Relaxed structures: Ag on ZnTe(110)

The contact is strained to fit the semiconductor's face, in one or more orientations, and the learned potential PET-MAD chose the terminations. DFT then relaxed each cell, with the semiconductor's middle held.

A periodic cell with two interfaces (Ag36Te24Zn20), relaxed in r2SCAN:
80
Lattice="0 6.1147 0 -8.6474 0 0 -3.6163 -0.0261 36.469" pbc="T T T"
Zn -8.647 0 1.081
Zn -4.324 0 1.081
Te -6.486 1.529 1.081
Te -2.162 1.529 1.081
Zn -6.486 3.057 3.243
Zn -2.162 3.057 3.243
Te -8.647 4.586 3.243
Te -4.324 4.586 3.243
Zn -8.647 0 5.405
Zn -4.324 0 5.405
Te -6.486 1.529 5.405
Te -2.162 1.529 5.405
Zn -2.159 3.046 7.571
Zn -6.483 3.071 7.57
Te -8.646 4.57 7.555
Te -4.319 4.572 7.556
Zn -8.639 0.019 9.666
Zn -4.314 0.026 9.664
Te -2.153 1.529 9.711
Te -6.481 1.579 9.77
Ag -2.181 3.089 11.959
Te -4.41 4.935 12.044
Te -8.555 4.949 12.056
Ag -7.974 2.089 12.277
Ag -5.106 2.109 12.299
Ag -6.54 0.414 14.155
Ag -9.445 0.495 14.195
Ag -3.628 0.499 14.195
Ag -6.539 3.5 14.332
Ag -9.433 3.439 14.401
Ag -3.625 3.422 14.402
Ag -5.134 1.894 16.243
Ag -5.112 5.065 16.243
Ag -2.208 5.086 16.241
Ag -7.952 1.895 16.256
Ag -2.195 1.883 16.264
Ag -7.959 5.062 16.259
Ag -9.426 3.478 18.186
Ag -6.528 3.485 18.212
Ag -3.66 3.477 18.165
Ag -9.409 0.417 18.298
Ag -6.528 0.424 18.313
Ag -3.66 0.429 18.266
Ag -7.981 2.028 20.238
Ag -5.077 2.008 20.235
Ag -2.229 2.002 20.222
Ag -7.99 4.938 20.214
Ag -5.055 4.95 20.232
Ag -2.242 4.95 20.227
Ag -9.401 0.372 22.075
Ag -6.561 0.367 22.067
Ag -3.647 0.442 22.147
Ag -9.402 3.546 22.279
Ag -3.648 3.467 22.321
Ag -6.573 3.558 22.285
Ag -5.082 5.144 24.181
Ag -10.864 5.157 24.192
Te -10.182 1.872 24.438
Te -5.688 1.876 24.403
Ag -7.955 0.001 24.503
Te -3.626 4.62 26.701
Zn -10.108 3.068 26.815
Zn -5.786 3.059 26.799
Te -7.943 4.571 26.759
Zn -3.619 -0.008 28.902
Te -10.101 1.491 28.915
Te -5.781 1.493 28.91
Zn -7.939 6.082 28.901
Zn -10.102 3.031 31.064
Zn -5.778 3.031 31.064
Te -7.94 4.56 31.064
Te -3.616 4.56 31.064
Te -10.102 1.503 33.226
Te -5.778 1.503 33.226
Zn -7.94 6.089 33.226
Zn -3.616 6.089 33.226
Zn -10.102 3.031 35.388
Zn -5.778 3.031 35.388
Te -7.94 4.56 35.388
Te -3.616 4.56 35.388

A periodic cell with two interfaces (Ag83Te47Zn43), relaxed in r2SCAN:
173
Lattice="8.6474 0 0 0 12.2293 0 -1.4134 2.4506 38.1781" pbc="T T T"
Te 2.162 1.529 1.081
Te 6.486 1.529 1.081
Zn 0 6.115 1.081
Zn 4.324 6.115 1.081
Te 2.162 7.643 1.081
Te 6.486 7.643 1.081
Zn 0 12.229 1.081
Zn 4.324 12.229 1.081
Zn 2.162 3.057 3.243
Zn 6.486 3.057 3.243
Te 0 4.586 3.243
Te 4.324 4.586 3.243
Zn 2.162 9.172 3.243
Zn 6.486 9.172 3.243
Te 0 10.701 3.243
Te 4.324 10.701 3.243
Te 2.162 1.529 5.405
Te 6.486 1.529 5.405
Zn 0 6.115 5.405
Zn 4.324 6.115 5.405
Te 2.162 7.643 5.405
Te 6.486 7.643 5.405
Zn 0 12.229 5.405
Zn 4.324 12.229 5.405
Zn 2.242 9.238 7.499
Zn 6.406 9.226 7.514
Te -0.002 10.651 7.455
Zn 2.167 3.006 7.623
Zn 6.491 3.007 7.629
Te 4.328 4.536 7.558
Te 0.009 4.581 7.586
Te 4.325 10.815 7.645
Zn 0.036 6.385 9.516
Zn 0.005 12.233 9.521
Zn 4.341 6.098 9.651
Te 6.41 7.731 9.687
Te 2.296 7.774 9.693
Te 2.202 1.506 9.838
Te 6.429 1.479 9.827
Zn 4.28 11.869 10.218
Te 0.076 10.272 11.367
Ag 5.598 9.739 11.514
Ag -0.041 1.874 11.673
Zn 2.883 9.687 11.716
Te -0.012 5.175 11.863
Ag 4.335 2.034 12.043
Te 4.302 4.889 12.048
Ag 1.893 3.454 12.971
Ag 6.717 3.49 13.017
Ag 1.392 7.633 13.024
Ag 7.124 7.647 13.007
Ag 4.259 11.654 12.989
Ag 4.246 7.71 13.105
Ag 1.439 11.948 13.108
Ag 7.127 11.883 13.067
Ag -0.047 1.693 14.508
Ag -0.056 9.705 14.492
Ag 2.787 9.693 14.489
Ag 5.746 9.699 14.502
Ag 2.898 1.497 14.583
Ag 5.693 1.478 14.569
Ag -0.056 5.653 14.632
Ag 2.821 5.667 14.563
Ag 5.71 5.681 14.563
Ag 4.286 3.586 15.942
Ag 1.421 3.596 15.973
Ag 7.127 3.603 15.983
Ag 1.381 7.698 15.99
Ag 4.278 7.704 16.027
Ag 7.149 7.711 15.984
Ag 1.383 11.742 15.978
Ag 4.274 11.677 15.967
Ag 7.174 11.743 15.985
Ag -0.051 1.57 17.435
Ag 2.842 1.558 17.447
Ag 2.833 5.643 17.422
Ag 5.718 5.651 17.433
Ag -0.053 9.717 17.449
Ag 5.708 1.549 17.456
Ag -0.052 5.628 17.463
Ag 2.827 9.71 17.457
Ag 5.72 9.715 17.485
Ag 1.392 3.613 18.899
Ag 4.277 3.625 18.882
Ag 7.153 3.598 18.914
Ag 1.388 7.684 18.919
Ag 4.269 7.683 18.93
Ag 7.161 7.678 18.929
Ag 4.271 11.74 18.9
Ag 1.391 11.751 18.891
Ag 7.153 11.755 18.927
Ag -0.041 1.555 20.337
Ag 2.834 1.563 20.317
Ag 2.816 5.66 20.346
Ag 5.705 1.558 20.363
Ag -0.057 5.66 20.393
Ag 5.724 5.659 20.363
Ag -0.058 9.709 20.383
Ag 2.827 9.707 20.372
Ag 5.722 9.694 20.412
Ag 1.384 3.626 21.806
Ag 4.255 3.635 21.769
Ag 7.175 3.618 21.81
Ag 1.395 11.714 21.807
Ag 4.277 11.719 21.81
Ag 1.379 7.693 21.855
Ag 4.273 7.673 21.855
Ag 7.156 7.683 21.94
Ag 7.147 11.746 21.859
Ag 2.809 1.547 23.159
Ag -0.031 1.58 23.218
Ag 5.724 1.659 23.261
Ag -0.052 5.645 23.331
Ag 2.815 5.638 23.267
Ag 5.731 5.613 23.28
Ag -0.081 9.699 23.345
Ag 2.85 9.684 23.335
Ag 5.711 9.727 23.359
Zn 3.955 3.505 24.404
Ag 1.372 11.849 24.644
Ag 1.421 7.591 24.746
Ag 4.291 7.57 24.746
Ag 4.213 11.929 24.711
Ag 7.431 3.491 24.791
Ag 7.119 11.921 24.761
Ag 7.167 7.644 24.898
Ag 2.548 1.93 25.94
Te 1.155 4.46 25.879
Ag 5.546 1.824 26.111
Te 5.345 4.851 26.122
Te 0.514 9.966 26.446
Te 5.235 9.976 26.437
Zn 2.886 8.864 26.662
Zn 0.721 5.517 28.344
Te 7.328 7.159 28.331
Te 7.171 13.233 28.327
Te 2.894 13.109 28.45
Zn 0.673 11.684 28.527
Te 2.912 7.062 28.572
Zn 5.096 11.638 28.61
Zn 5.199 5.742 28.69
Te 0.731 3.99 30.548
Zn 7.229 2.438 30.575
Zn 2.87 2.456 30.591
Te 5.061 3.965 30.608
Zn 7.283 8.504 30.571
Te 0.727 10.118 30.646
Zn 2.893 8.627 30.674
Te 5.108 10.046 30.676
Zn 0.748 5.508 32.773
Zn 5.072 5.508 32.773
Te 2.91 7.037 32.773
Te 7.234 7.037 32.773
Zn 0.748 11.623 32.773
Zn 5.072 11.623 32.773
Te 2.91 13.151 32.773
Te 7.234 13.151 32.773
Zn 2.91 2.451 34.935
Zn 7.234 2.451 34.935
Te 0.748 3.979 34.935
Te 5.072 3.979 34.935
Zn 2.91 8.565 34.935
Zn 7.234 8.565 34.935
Te 0.748 10.094 34.935
Te 5.072 10.094 34.935
Zn 0.748 5.508 37.097
Zn 5.072 5.508 37.097
Te 2.91 7.037 37.097
Te 7.234 7.037 37.097
Zn 0.748 11.623 37.097
Zn 5.072 11.623 37.097
Te 2.91 13.151 37.097
Te 7.234 13.151 37.097

A periodic cell with two interfaces (Ag40Te26Zn22), relaxed in r2SCAN:
88
Lattice="4.3237 6.1147 0 -4.3237 6.1147 0 -0.0042 -0.0509 40.2196" pbc="T T T"
Zn 0 0 1.081
Zn 0 6.115 1.081
Te -2.162 7.643 1.081
Te 2.162 7.643 1.081
Zn -2.162 3.057 3.243
Zn 2.162 3.057 3.243
Te 0 4.586 3.243
Te 0 10.701 3.243
Zn 0 0 5.405
Zn 0 6.115 5.405
Te -2.162 7.643 5.405
Te 2.162 7.643 5.405
Te 0.002 4.559 7.552
Zn -2.16 9.149 7.578
Zn 2.164 9.149 7.578
Te 0.002 10.673 7.552
Zn 0.003 0.029 9.626
Zn 0.003 6.145 9.626
Te -2.16 7.69 9.76
Te 2.165 7.69 9.76
Ag -0.004 1.847 11.997
Ag -0.005 7.961 11.998
Te 0 4.821 12.054
Te 0 10.932 12.053
Ag -2.165 3.218 13.414
Ag 2.158 3.218 13.414
Ag -2.166 6.448 13.406
Ag 2.159 6.448 13.406
Ag -0.004 1.786 14.841
Ag -0.004 7.901 14.842
Ag -0.004 4.862 14.926
Ag -0.004 10.978 14.926
Ag -2.165 3.297 16.235
Ag 2.159 3.297 16.235
Ag -2.165 6.39 16.247
Ag 2.158 6.39 16.247
Ag -0.003 1.776 17.666
Ag -0.003 4.827 17.664
Ag -0.003 7.891 17.666
Ag -0.003 10.941 17.664
Ag -2.164 3.298 19.038
Ag 2.159 3.298 19.038
Ag -2.164 6.348 19.037
Ag 2.159 6.348 19.037
Ag -0.002 1.763 20.409
Ag -0.002 4.816 20.411
Ag -0.002 7.878 20.409
Ag -0.002 10.93 20.411
Ag -2.163 3.272 21.838
Ag 2.16 3.272 21.838
Ag -2.163 6.364 21.826
Ag 2.161 6.364 21.826
Ag -0.001 4.83 23.146
Ag -0.001 10.945 23.147
Ag -0.001 1.754 23.23
Ag -0.001 7.868 23.229
Ag -2.163 3.179 24.658
Ag 2.16 3.18 24.658
Ag -2.165 6.41 24.665
Ag 2.16 6.41 24.665
Te -0.004 4.777 26.015
Te -0.004 10.888 26.016
Ag -0.001 1.805 26.072
Ag -0.002 7.918 26.071
Te -2.167 7.644 28.311
Te 2.158 7.644 28.311
Zn -0.005 -0.017 28.442
Zn -0.005 6.099 28.443
Te -0.005 4.515 30.516
Zn -2.167 9.105 30.49
Zn 2.157 9.105 30.49
Te -0.005 10.628 30.516
Zn -0.004 6.066 32.662
Te -2.166 7.593 32.659
Te 2.158 7.593 32.659
Zn -0.004 12.181 32.662
Te -0.004 4.535 34.815
Zn -2.166 9.121 34.815
Zn 2.158 9.121 34.815
Te -0.004 10.65 34.815
Zn -0.004 6.064 36.977
Te -2.166 7.592 36.977
Te 2.158 7.592 36.977
Zn -0.004 12.178 36.977
Zn 2.158 3.006 39.139
Te -0.004 4.535 39.139
Zn 2.158 9.121 39.139
Te -0.004 10.65 39.139

A periodic cell with two interfaces (Ag80Te47Zn43), relaxed in r2SCAN:
170
Lattice="8.6474 0 0 0 12.2293 0 -3.7464 6.279 38.0197" pbc="T T T"
Te 2.162 1.529 1.081
Te 6.486 1.529 1.081
Zn 0 6.115 1.081
Zn 4.324 6.115 1.081
Te 2.162 7.643 1.081
Te 6.486 7.643 1.081
Zn 0 12.229 1.081
Zn 4.324 12.229 1.081
Zn 2.162 3.057 3.243
Zn 6.486 3.057 3.243
Te 0 4.586 3.243
Te 4.324 4.586 3.243
Zn 2.162 9.172 3.243
Zn 6.486 9.172 3.243
Te 0 10.701 3.243
Te 4.324 10.701 3.243
Te 2.162 1.529 5.405
Te 6.486 1.529 5.405
Zn 0 6.115 5.405
Zn 4.324 6.115 5.405
Te 2.162 7.643 5.405
Te 6.486 7.643 5.405
Zn 0 12.229 5.405
Zn 4.324 12.229 5.405
Zn 2.153 3.105 7.537
Te -0.015 10.66 7.52
Te 4.341 10.667 7.543
Zn 6.484 3.075 7.561
Te -0.007 4.62 7.557
Te 4.325 4.601 7.56
Zn 6.485 9.103 7.641
Zn 2.168 9.192 7.554
Zn 0.01 6.256 9.645
Zn 4.308 12.249 9.627
Zn -0.076 12.26 9.598
Te 2.133 13.743 9.65
Zn 4.417 6.144 9.692
Te 6.445 13.77 9.697
Te 2.231 7.718 9.778
Te 6.49 7.721 9.922
Te 0.175 4.607 11.729
Te -0.132 10.676 11.739
Zn 2.173 2.879 11.928
Zn 2.177 9.508 11.87
Te 4.194 4.757 11.966
Te 4.335 11.028 12.034
Ag 6.67 2.852 12.122
Ag 6.17 8.85 12.725
Ag 2.3 7.059 12.856
Ag 6.959 6.177 13.041
Ag 0.388 13.122 12.995
Ag 4.269 13.913 13.098
Ag -0.041 8.095 14.306
Ag 3.601 9.285 14.295
Ag 0.798 5.286 14.443
Ag 4.631 6.654 14.377
Ag -1.053 10.81 14.412
Ag 2.707 12.029 14.386
Ag 1.873 2.587 14.536
Ag 5.628 3.929 14.481
Ag 6.644 13.486 14.505
Ag 6.135 8.696 15.671
Ag 2.247 7.339 15.798
Ag 5.142 11.375 15.837
Ag -0.589 3.272 15.89
Ag 3.228 4.641 15.919
Ag 7.069 6.017 15.88
Ag 1.324 10.059 15.887
Ag 0.377 12.779 15.927
Ag 4.231 14.114 15.951
Ag 5.651 3.961 17.346
Ag 0.828 5.312 17.31
Ag 4.676 6.686 17.302
Ag -0.133 8.035 17.308
Ag 3.741 9.372 17.271
Ag -1.103 10.72 17.28
Ag 2.779 12.074 17.325
Ag 6.618 13.425 17.388
Ag 1.803 14.819 17.39
Ag 6.116 8.701 18.74
Ag -0.594 3.258 18.815
Ag 3.244 4.631 18.83
Ag -1.562 5.999 18.803
Ag 2.275 7.352 18.752
Ag 1.326 10.06 18.819
Ag 5.161 11.409 18.843
Ag 0.378 12.75 18.84
Ag 4.21 14.13 18.829
Ag 0.847 5.313 20.247
Ag 4.672 6.669 20.243
Ag -0.129 8.038 20.242
Ag 3.71 9.385 20.244
Ag -1.082 10.725 20.245
Ag 5.658 3.932 20.255
Ag 2.784 12.097 20.302
Ag 6.625 13.443 20.296
Ag 1.818 14.804 20.297
Ag 3.255 4.601 21.749
Ag -1.573 5.992 21.707
Ag 2.273 7.356 21.688
Ag 6.084 8.697 21.689
Ag -0.548 15.502 21.732
Ag 1.343 10.076 21.78
Ag 5.144 11.419 21.821
Ag 0.393 12.754 21.773
Ag 4.233 14.116 21.757
Ag -0.122 8.042 23.109
Ag 5.688 3.973 23.192
Ag 0.85 5.325 23.195
Ag 4.629 6.617 23.2
Ag 3.709 9.391 23.232
Ag -1.087 10.735 23.191
Ag -1.97 13.46 23.155
Ag 1.851 14.77 23.185
Ag 2.738 12.036 23.353
Ag -1.617 5.952 24.627
Ag 6.073 8.694 24.573
Ag 4.427 14.149 24.622
Ag 3.151 4.572 24.746
Ag 2.303 7.337 24.676
Ag 5.236 11.417 24.746
Ag -0.507 15.575 24.675
Ag 1.222 9.979 24.761
Ag 0.31 12.664 24.76
Zn 0.746 5.512 25.877
Ag 4.646 6.617 26.086
Ag 3.712 9.369 26.063
Te 2.226 14.277 26.137
Te -1.937 13.749 26.23
Te -0.484 8.04 26.309
Te 5.016 10.859 28.122
Te 4.866 4.847 28.219
Te 0.678 11.093 28.166
Zn -1.691 15.445 28.276
Te 0.513 4.721 28.381
Zn -1.376 9.484 28.44
Zn 2.728 15.536 28.422
Zn 2.748 9.665 28.71
Zn 4.916 6.257 30.434
Zn 0.598 12.407 30.439
Zn 4.923 12.357 30.419
Zn 0.522 6.318 30.481
Te -1.603 7.832 30.473
Te 2.731 7.773 30.473
Te -1.592 13.915 30.451
Te 2.782 13.907 30.477
Zn -1.584 9.336 32.615
Zn 2.739 9.336 32.615
Te 0.577 10.865 32.615
Te 4.901 10.865 32.615
Zn -1.584 15.451 32.615
Zn 2.739 15.451 32.615
Te 0.577 16.98 32.615
Te 4.901 16.98 32.615
Zn 0.577 6.279 34.777
Zn 4.901 6.279 34.777
Te -1.584 7.808 34.777
Te 2.739 7.808 34.777
Zn 0.577 12.394 34.777
Zn 4.901 12.394 34.777
Te -1.584 13.922 34.777
Te 2.739 13.922 34.777
Zn -1.584 9.336 36.939
Zn 2.739 9.336 36.939
Te 0.577 10.865 36.939
Te 4.901 10.865 36.939
Zn -1.584 15.451 36.939
Zn 2.739 15.451 36.939
Te 0.577 16.98 36.939
Te 4.901 16.98 36.939
